Relaxed structures from a DFT study of gaseous MnBr(CO)5; name: bromopentacarbonylmanganese

They can include metastable forms and fragments. An ion may have rearranged or come apart. Learned potentials proposed many of the starting structures.

The neutral form of MnBr(CO)5 (1 Br, 5 C, 1 Mn and 5 O atoms, singlet), relaxed in ωB97X-D3(BJ):
12
pbc="F F F"
Mn -0.038 -0.038 -0.01
Br -1.751 -1.784 -0.452
C 1.058 -1.025 -1.181
O 1.69 -1.642 -1.885
C 1.218 1.242 0.308
O 2.003 2.041 0.503
C -1.331 0.743 1.113
O -2.126 1.186 1.782
C 0.513 -1.139 1.413
O 0.818 -1.822 2.261
C -0.79 0.862 -1.483
O -1.265 1.377 -2.369

The cation of MnBr(CO)5 (1 Br, 5 C, 1 Mn and 5 O atoms, charge +1, doublet), relaxed in ωB97X-D3(BJ):
12
pbc="F F F"
Mn -0.094 0.064 -0.01
Br -2.022 1.394 -0.241
C 0.88 1.726 0.334
O 1.39 2.707 0.511
C -0.599 -0.152 1.868
O -0.943 -0.251 2.929
C -1.246 -1.474 -0.375
O -1.954 -2.318 -0.577
C 1.521 -1.053 0.178
O 2.437 -1.688 0.283
C 0.24 0.405 -1.908
O 0.391 0.64 -2.992

The anion of MnBr(CO)5 (1 Br, 5 C, 1 Mn and 5 O atoms, charge -1, doublet), relaxed in ωB97X-D3(BJ):
12
pbc="F F F"
Mn 0.059 0.06 0.017
Br -2.002 -2.063 -0.559
C 1.046 -0.978 -1.155
O 1.681 -1.599 -1.874
C 1.284 1.329 0.344
O 2.071 2.145 0.552
C -1.303 0.705 1.09
O -2.124 1.127 1.764
C 0.509 -1.116 1.371
O 0.812 -1.821 2.219
C -0.771 0.849 -1.438
O -1.263 1.363 -2.331
